Relaxed structures from a DFT study of cyclo[CH2CH2CHCHCH2CHCHCH] adsorbed on Al/Ir-terminated IrAl(110)

They can include metastable forms and reference structures, such as a clean host or a free molecule. Learned potentials proposed many of the starting structures, and made any amorphous part.

A slab (Al32C8H11Ir32), relaxed in rev-vdW-DF2 with the first 32 atoms held:
83
Lattice="10.4141 0 0 -3.4714 9.8185 0 0 0 22.5" pbc="T T F"
Ir 0.868 1.227 6
Al 3.471 1.227 6
Ir 6.075 1.227 6
Al 8.678 1.227 6
Al 0 3.682 6
Ir 2.603 3.682 6
Al 5.207 3.682 6
Ir 7.81 3.682 6
Ir -0.868 6.136 6
Al 1.736 6.136 6
Ir 4.339 6.136 6
Al 6.943 6.136 6
Al -1.736 8.591 6
Ir 0.868 8.591 6
Al 3.471 8.591 6
Ir 6.075 8.591 6
Al 0 0 8.126
Ir 2.603 0 8.126
Al 5.207 0 8.126
Ir 7.81 0 8.126
Ir -0.868 2.455 8.126
Al 1.736 2.455 8.126
Ir 4.339 2.455 8.126
Al 6.943 2.455 8.126
Al -1.736 4.909 8.126
Ir 0.868 4.909 8.126
Al 3.471 4.909 8.126
Ir 6.075 4.909 8.126
Ir -2.603 7.364 8.126
Al 0 7.364 8.126
Ir 2.603 7.364 8.126
Al 5.207 7.364 8.126
Ir 0.874 1.227 10.184
Al 3.471 1.23 10.239
Ir 6.066 1.224 10.182
Al 8.674 1.222 10.247
Ir 2.606 3.68 10.188
Al 1.742 6.146 10.248
Ir 4.373 6.111 10.214
Ir -0.908 6.159 10.244
Ir 0.866 8.596 10.188
Ir 6.114 8.563 10.223
Al -0.007 3.691 10.265
Al 5.196 3.677 10.303
Ir 7.772 3.72 10.264
Al -1.731 8.594 10.305
Al 3.473 8.588 10.265
Al 6.948 6.136 10.36
Ir -0.847 2.412 12.243
Ir 0.907 4.931 12.245
Ir 2.649 0.059 12.265
Ir 4.298 2.399 12.272
Ir 2.604 7.359 12.268
Ir 4.346 9.817 12.263
Al 0.017 0.031 12.43
Al 6.905 2.391 12.382
Al 0.041 7.4 12.43
Al 5.168 7.373 12.414
Al 1.726 2.474 12.535
Al -1.663 4.891 12.545
Al 3.443 4.892 12.477
Ir 6.003 4.904 12.473
Ir -2.589 7.403 12.48
Al 1.759 9.799 12.572
C 6.941 4.187 14.425
H 6.804 3.096 14.541
C 8.355 4.578 14.589
C -1.878 7.212 14.582
C 7.292 7.929 14.568
C 5.729 4.921 14.659
H -1.023 7.89 14.726
H 5.15 7.996 14.689
H -2.975 9.014 14.703
H 4.895 4.229 14.841
H 8.938 3.732 14.979
C -1.624 5.871 15.262
C 5.994 7.542 15.251
H -0.532 5.785 15.383
C 5.628 6.102 15.618
H 4.574 6.152 15.94
H 5.976 8.111 16.202
H -2.037 5.934 16.291
H 6.194 5.81 16.52

A slab (Al32C8H11Ir32), relaxed in rev-vdW-DF2 with the first 32 atoms held:
83
Lattice="10.4141 0 0 -3.4714 9.8185 0 0 0 22.5" pbc="T T F"
Ir 0.868 1.227 6
Al 3.471 1.227 6
Ir 6.075 1.227 6
Al 8.678 1.227 6
Al 0 3.682 6
Ir 2.603 3.682 6
Al 5.207 3.682 6
Ir 7.81 3.682 6
Ir -0.868 6.136 6
Al 1.736 6.136 6
Ir 4.339 6.136 6
Al 6.943 6.136 6
Al -1.736 8.591 6
Ir 0.868 8.591 6
Al 3.471 8.591 6
Ir 6.075 8.591 6
Al 0 0 8.126
Ir 2.603 0 8.126
Al 5.207 0 8.126
Ir 7.81 0 8.126
Ir -0.868 2.455 8.126
Al 1.736 2.455 8.126
Ir 4.339 2.455 8.126
Al 6.943 2.455 8.126
Al -1.736 4.909 8.126
Ir 0.868 4.909 8.126
Al 3.471 4.909 8.126
Ir 6.075 4.909 8.126
Ir -2.603 7.364 8.126
Al 0 7.364 8.126
Ir 2.603 7.364 8.126
Al 5.207 7.364 8.126
Al 3.496 1.245 10.25
Ir 6.12 1.196 10.221
Ir 0.838 1.259 10.233
Ir 2.604 3.692 10.185
Ir 7.855 3.652 10.238
Al 1.723 6.134 10.244
Ir 4.331 6.12 10.176
Ir -0.891 6.151 10.214
Ir 0.868 8.587 10.187
Ir 6.047 8.61 10.244
Al 8.69 1.223 10.337
Al -0.001 3.693 10.311
Al 5.218 3.675 10.261
Al 6.94 6.134 10.29
Al -1.741 8.607 10.262
Al 3.454 8.57 10.277
Ir 2.666 0.028 12.237
Ir 4.365 2.472 12.275
Ir 6.063 4.885 12.283
Ir 0.894 4.96 12.276
Ir 2.555 7.309 12.261
Al 5.147 7.268 12.334
Ir -2.539 7.391 12.308
Al 1.802 2.507 12.39
Al 6.926 2.456 12.442
Ir 4.306 9.78 12.417
Al 0.07 0.014 12.454
Ir -0.836 2.429 12.503
Al -1.732 4.947 12.457
Al 1.732 9.809 12.475
Al 3.476 4.892 12.598
Al 0.015 7.383 12.557
C 5.242 8.911 14.263
C 6.748 8.914 14.348
H 4.812 7.916 14.497
H 7.055 7.856 14.499
C 7.77 0.139 14.586
C 0.003 2.378 14.607
C 8.994 2.512 14.648
H 1.849 1.288 14.737
H 0.508 3.352 14.673
H 8.652 3.529 14.882
H 3.362 9.544 14.982
C 8.031 1.49 15.233
C 0.879 1.333 15.276
H 7.043 1.983 15.283
C -3.052 9.713 15.507
H -2.165 9.163 15.862
H 8.317 1.32 16.293
H 1.135 1.761 16.266
H 6.634 9.686 16.34

A slab (Al32C8H11Ir32), relaxed in rev-vdW-DF2 with the first 32 atoms held:
83
Lattice="10.4141 0 0 -3.4714 9.8185 0 0 0 22.5" pbc="T T F"
Ir 0.868 1.227 6
Al 3.471 1.227 6
Ir 6.075 1.227 6
Al 8.678 1.227 6
Al 0 3.682 6
Ir 2.603 3.682 6
Al 5.207 3.682 6
Ir 7.81 3.682 6
Ir -0.868 6.136 6
Al 1.736 6.136 6
Ir 4.339 6.136 6
Al 6.943 6.136 6
Al -1.736 8.591 6
Ir 0.868 8.591 6
Al 3.471 8.591 6
Ir 6.075 8.591 6
Al 0 0 8.126
Ir 2.603 0 8.126
Al 5.207 0 8.126
Ir 7.81 0 8.126
Ir -0.868 2.455 8.126
Al 1.736 2.455 8.126
Ir 4.339 2.455 8.126
Al 6.943 2.455 8.126
Al -1.736 4.909 8.126
Ir 0.868 4.909 8.126
Al 3.471 4.909 8.126
Ir 6.075 4.909 8.126
Ir -2.603 7.364 8.126
Al 0 7.364 8.126
Ir 2.603 7.364 8.126
Al 5.207 7.364 8.126
Ir 0.87 1.222 10.194
Ir 6.04 1.243 10.21
Ir 2.616 3.662 10.198
Ir 7.768 3.714 10.228
Ir -0.846 6.109 10.217
Ir 4.367 6.127 10.219
Ir 0.906 8.575 10.224
Ir 6.082 8.597 10.191
Al 3.465 1.205 10.296
Al 8.677 1.23 10.26
Al -0.004 3.67 10.29
Al 5.203 3.681 10.303
Al 1.741 6.133 10.269
Al 6.96 6.151 10.295
Al -1.725 8.589 10.267
Al 3.481 8.599 10.297
Ir 7.829 0.032 12.289
Ir 9.539 2.432 12.284
Ir 0.887 4.947 12.334
Ir -2.581 7.394 12.288
Ir -0.878 9.798 12.298
Al 1.718 2.415 12.432
Al 6.986 2.434 12.412
Ir 4.333 2.506 12.41
Al 3.429 4.89 12.359
Ir 2.586 7.311 12.351
Al 5.235 7.434 12.397
Al 5.216 0 12.481
Al -1.732 4.908 12.468
Ir 6.022 4.919 12.455
Al -0.029 7.396 12.464
Al 0.003 0.005 12.586
C 2.009 4.995 14.332
C 2.941 6.17 14.318
C 4.697 2.921 14.528
C 5.737 4.001 14.496
H 0.99 5.377 14.554
C 5.533 5.419 14.569
H 2.388 7.076 14.643
H 5.215 2.005 14.849
H 1.544 2.962 14.8
H 6.727 3.666 14.84
H 6.423 5.951 14.926
C 4.282 6.161 15.056
H 4.574 7.223 15.134
C 2.203 3.753 15.21
C 3.563 3.119 15.548
H 3.312 2.116 15.931
H 4.099 5.827 16.098
H 1.737 3.988 16.189
H 4.003 3.656 16.409

A slab (Al32C8H11Ir32), relaxed in rev-vdW-DF2 with the first 32 atoms held:
83
Lattice="10.4141 0 0 -3.4714 9.8185 0 0 0 22.5" pbc="T T F"
Ir 0.868 1.227 6
Al 3.471 1.227 6
Ir 6.075 1.227 6
Al 8.678 1.227 6
Al 0 3.682 6
Ir 2.603 3.682 6
Al 5.207 3.682 6
Ir 7.81 3.682 6
Ir -0.868 6.136 6
Al 1.736 6.136 6
Ir 4.339 6.136 6
Al 6.943 6.136 6
Al -1.736 8.591 6
Ir 0.868 8.591 6
Al 3.471 8.591 6
Ir 6.075 8.591 6
Al 0 0 8.126
Ir 2.603 0 8.126
Al 5.207 0 8.126
Ir 7.81 0 8.126
Ir -0.868 2.455 8.126
Al 1.736 2.455 8.126
Ir 4.339 2.455 8.126
Al 6.943 2.455 8.126
Al -1.736 4.909 8.126
Ir 0.868 4.909 8.126
Al 3.471 4.909 8.126
Ir 6.075 4.909 8.126
Ir -2.603 7.364 8.126
Al 0 7.364 8.126
Ir 2.603 7.364 8.126
Al 5.207 7.364 8.126
Ir 0.862 1.217 10.189
Ir 6.031 1.259 10.243
Ir 2.624 3.646 10.208
Ir 7.783 3.709 10.228
Ir -0.838 6.104 10.225
Ir 4.341 6.141 10.192
Ir 0.907 8.576 10.219
Ir 6.083 8.603 10.182
Al 3.469 1.206 10.289
Al 8.67 1.24 10.26
Al -0.007 3.676 10.303
Al 5.213 3.685 10.313
Al 1.736 6.133 10.275
Al 6.954 6.139 10.287
Al -1.726 8.573 10.253
Al 3.478 8.605 10.296
Ir 7.83 0.049 12.286
Ir 9.522 2.427 12.295
Al 3.497 4.875 12.299
Ir 2.609 7.306 12.341
Ir -2.588 7.382 12.276
Ir -0.886 9.766 12.263
Al 1.666 2.417 12.374
Ir 0.923 4.956 12.355
Ir 6.047 4.951 12.359
Al 5.248 7.46 12.372
Ir 4.292 2.447 12.474
Al 6.939 2.482 12.469
Al -1.725 4.909 12.522
Al -0.014 7.372 12.502
Al 1.753 9.764 12.461
Al -3.469 9.813 12.581
C 3.32 6.068 14.111
C 2.209 4.999 14.24
C 4.858 5.694 14.164
H 5.289 6.704 14.367
C 3.275 2.547 14.486
H 2.751 1.589 14.609
C 4.692 2.403 14.653
H 1.381 5.528 14.733
H 5.009 1.381 14.898
H 3.15 6.865 14.851
H 6.624 3.236 15.039
C 2.433 3.703 15.032
H 1.421 3.298 15.204
C 5.585 3.391 15.379
C 5.304 4.905 15.413
H 6.25 5.366 15.745
H 2.829 3.959 16.035
H 4.574 5.121 16.215
H 5.588 3.059 16.437

A slab (Al32C8H11Ir32), relaxed in rev-vdW-DF2 with the first 32 atoms held:
83
Lattice="10.4141 0 0 -3.4714 9.8185 0 0 0 22.5" pbc="T T F"
Ir 0.868 1.227 6
Al 3.471 1.227 6
Ir 6.075 1.227 6
Al 8.678 1.227 6
Al 0 3.682 6
Ir 2.603 3.682 6
Al 5.207 3.682 6
Ir 7.81 3.682 6
Ir -0.868 6.136 6
Al 1.736 6.136 6
Ir 4.339 6.136 6
Al 6.943 6.136 6
Al -1.736 8.591 6
Ir 0.868 8.591 6
Al 3.471 8.591 6
Ir 6.075 8.591 6
Al 0 0 8.126
Ir 2.603 0 8.126
Al 5.207 0 8.126
Ir 7.81 0 8.126
Ir -0.868 2.455 8.126
Al 1.736 2.455 8.126
Ir 4.339 2.455 8.126
Al 6.943 2.455 8.126
Al -1.736 4.909 8.126
Ir 0.868 4.909 8.126
Al 3.471 4.909 8.126
Ir 6.075 4.909 8.126
Ir -2.603 7.364 8.126
Al 0 7.364 8.126
Ir 2.603 7.364 8.126
Al 5.207 7.364 8.126
Ir 0.857 1.213 10.178
Ir 6.029 1.247 10.226
Al 8.656 1.249 10.245
Ir 2.594 3.668 10.183
Ir 7.773 3.718 10.224
Ir -0.835 6.113 10.226
Ir 4.319 6.167 10.201
Ir 6.086 8.611 10.179
Al 3.469 1.21 10.299
Al -0.02 3.679 10.285
Al 5.207 3.686 10.312
Al 1.732 6.125 10.321
Al 6.952 6.145 10.295
Al -1.715 8.581 10.258
Ir 0.923 8.553 10.254
Al 3.479 8.617 10.29
Ir 7.815 0.072 12.264
Ir 9.497 2.429 12.264
Al 3.449 4.868 12.297
Ir -2.569 7.402 12.281
Al 5.286 7.454 12.326
Ir -0.882 9.772 12.286
Al 1.672 2.356 12.355
Ir 4.304 2.49 12.369
Ir 0.881 4.848 12.359
Ir 6.039 4.941 12.366
Al 5.2 0.026 12.5
Al 6.915 2.491 12.546
Al 8.665 4.91 12.52
Al 0.017 7.329 12.502
Ir 2.675 7.333 12.457
Al -0.002 0.009 12.578
C 3.378 3.425 14.233
C 1.891 3.971 14.188
C 4.09 6.808 14.248
C 4.952 5.545 14.276
H 1.287 3.049 14.364
H 4.74 7.692 14.414
C 2.743 7.14 14.652
H 3.325 2.485 14.802
H 5.863 5.848 14.815
C 4.39 4.309 14.975
H 2.691 8.184 14.988
H 5.254 3.665 15.198
H 0.755 6.848 15.258
C 1.492 4.823 15.4
H 0.41 4.671 15.546
C 1.721 6.351 15.456
H 3.963 4.616 15.953
H 1.976 4.366 16.285
H 1.943 6.592 16.514
